Relaxed crystal structures

AgHf2Se4 (P63/mmc), relaxed in r2SCAN+rVV10:
{"group": "P6_3/mmc", "cell": {"a": 3.735, "c": 26.603}, "sites": [["Ag", "2c", "1/3", "2/3", 0.25], ["Hf", "4f", "1/3", "2/3", 0.1167], ["Se", "4e", 0, 0, 0.1788], ["Se", "4f", "1/3", "2/3", 0.5589]]}

AgHf2Se4 (P2/m), relaxed in r2SCAN+rVV10:
{"group": "P2/m", "cell": {"a": 6.476, "b": 3.75, "c": 6.693, "beta": 88.85}, "sites": [["Ag", "1c", 0, 0, 0.5], ["Hf", "1a", 0, 0, 0], ["Hf", "1e", 0.5, 0.5, 0], ["Se", "2m", 0.3336, 0, 0.2376], ["Se", "2n", 0.8241, 0.5, 0.2384]]}

AgHf2Se4 (Fd-3m), relaxed in r2SCAN+rVV10:
{"group": "Fd-3m", "origin": 2, "cell": {"a": 11.085}, "sites": [["Ag", "8a", 0.125, 0.125, 0.125], ["Hf", "16d", 0.5, 0.5, 0.5], ["Se", "32e", 0.258, 0.258, 0.258]]}

AgHf2Se4 (P2/m), relaxed in r2SCAN+rVV10:
{"group": "P2/m", "cell": {"a": 6.466, "b": 3.73, "c": 7.157, "beta": 105.26}, "sites": [["Ag", "1a", 0, 0, 0], ["Hf", "1f", 0, 0.5, 0.5], ["Hf", "1g", 0.5, 0, 0.5], ["Se", "2m", 0.2361, 0, 0.7312], ["Se", "2n", 0.2671, 0.5, 0.2676]]}

AgHf2Se4 (P2/m), relaxed in r2SCAN+rVV10:
{"group": "P2/m", "cell": {"a": 6.492, "b": 3.746, "c": 76.052, "beta": 90.13}, "sites": [["Ag", "1a", 0, 0, 0], ["Ag", "2n", 0.6954, 0.5, 0.0097], ["Ag", "2m", 0.3959, 0, 0.0182], ["Ag", "2n", 0.0984, 0.5, 0.0268], ["Ag", "2m", 0.7984, 0, 0.0359], ["Ag", "2n", 0.483, 0.5, 0.045], ["Hf", "2m", -0.0112, 0, 0.0922], ["Hf", "2n", 0.491, 0.5, 0.0921], ["Hf", "2m", -0.0089, 0, 0.1734], ["Hf", "2n", 0.4911, 0.5, 0.1734], ["Hf", "2m", -0.0066, 0, 0.255], ["Hf", "2n", 0.4934, 0.5, 0.255], ["Hf", "2m", -0.0044, 0, 0.3367], ["Hf", "2n", 0.4956, 0.5, 0.3367], ["Hf", "2m", -0.0022, 0, 0.4183], ["Hf", "2n", 0.4978, 0.5, 0.4183], ["Hf", "1c", 0, 0, 0.5], ["Hf", "1h", 0.5, 0.5, 0.5], ["Se", "2m", 0.3187, 0, 0.071], ["Se", "2n", 0.8237, 0.5, 0.0708], ["Se", "2m", 0.3238, 0, 0.1528], ["Se", "2n", 0.8239, 0.5, 0.1528], ["Se", "2m", 0.3262, 0, 0.2345], ["Se", "2n", 0.8261, 0.5, 0.2345], ["Se", "2m", 0.3284, 0, 0.3161], ["Se", "2n", 0.8284, 0.5, 0.3161], ["Se", "2m", 0.3306, 0, 0.3978], ["Se", "2n", 0.8306, 0.5, 0.3978], ["Se", "2m", 0.3327, 0, 0.4795], ["Se", "2n", 0.8327, 0.5, 0.4795], ["Se", "2m", 0.6556, 0, 0.1125], ["Se", "2n", 0.156, 0.5, 0.1124], ["Se", "2m", 0.6583, 0, 0.1939], ["Se", "2n", 0.1584, 0.5, 0.1939], ["Se", "2m", 0.6607, 0, 0.2755], ["Se", "2n", 0.1607, 0.5, 0.2755], ["Se", "2m", 0.6629, 0, 0.3572], ["Se", "2n", 0.1629, 0.5, 0.3572], ["Se", "2m", 0.6651, 0, 0.4389], ["Se", "2n", 0.1651, 0.5, 0.4389]]}

AgHf2Se4 (P2/c), relaxed in r2SCAN+rVV10:
{"group": "P2/c", "cell": {"a": 69.476, "b": 3.746, "c": 6.472, "beta": 91.38}, "sites": [["Ag", "2a", 0, 0, 0], ["Ag", "4g", 0.0208, 0.4999, 0.2542], ["Ag", "4g", 0.0399, -0.0016, 0.0086], ["Hf", "4g", 0.0982, 0.2472, 0.149], ["Hf", "4g", 0.1869, 0.25, 0.1713], ["Hf", "4g", 0.2764, 0.25, 0.1937], ["Hf", "4g", 0.3658, 0.25, 0.2162], ["Hf", "4g", 0.4553, 0.25, 0.2387], ["Se", "4g", 0.075, 0.2516, 0.4751], ["Se", "4g", 0.1644, 0.25, 0.499], ["Se", "4g", 0.2538, 0.25, 0.5215], ["Se", "4g", 0.3433, 0.25, 0.544], ["Se", "4g", 0.4328, 0.25, 0.5665], ["Se", "4g", 0.1203, 0.2513, 0.8208], ["Se", "4g", 0.2094, 0.25, 0.8436], ["Se", "4g", 0.2989, 0.25, 0.866], ["Se", "4g", 0.3883, 0.25, 0.8885], ["Se", "4g", 0.4778, 0.25, 0.911]]}

TiSe2 (P-3m1), no spin, relaxed in r2SCAN+rVV10:
{"group": "P-3m1", "cell": {"a": 3.543, "c": 6.083}, "sites": [["Ti", "1a", 0, 0, 0], ["Se", "2d", "1/3", "2/3", 0.2501]]}

AgHf2Se4 (C2/c), relaxed in r2SCAN+rVV10:
{"group": "C2/c", "cell": {"a": 112.191, "b": 3.733, "c": 6.454, "beta": 93.33}, "sites": [["Ag", "8f", 0.231, -0.0013, 0.3553], ["Ag", "8f", 0.2435, 0.4992, 0.6181], ["Hf", "8f", 0.0278, 0.25, 0.2782], ["Hf", "8f", 0.0833, 0.25, 0.3347], ["Hf", "8f", 0.1389, 0.25, 0.3911], ["Hf", "8f", 0.1942, 0.248, 0.4477], ["Se", "8f", 0.0138, 0.25, 0.9306], ["Se", "8f", 0.0418, 0.25, 0.6258], ["Se", "8f", 0.0694, 0.25, 0.9871], ["Se", "8f", 0.0974, 0.25, 0.6823], ["Se", "8f", 0.1249, 0.25, 1.0435], ["Se", "8f", 0.1529, 0.25, 0.7387], ["Se", "8f", 0.1803, 0.2509, 0.1], ["Se", "8f", 0.2085, 0.2507, 0.7948]]}
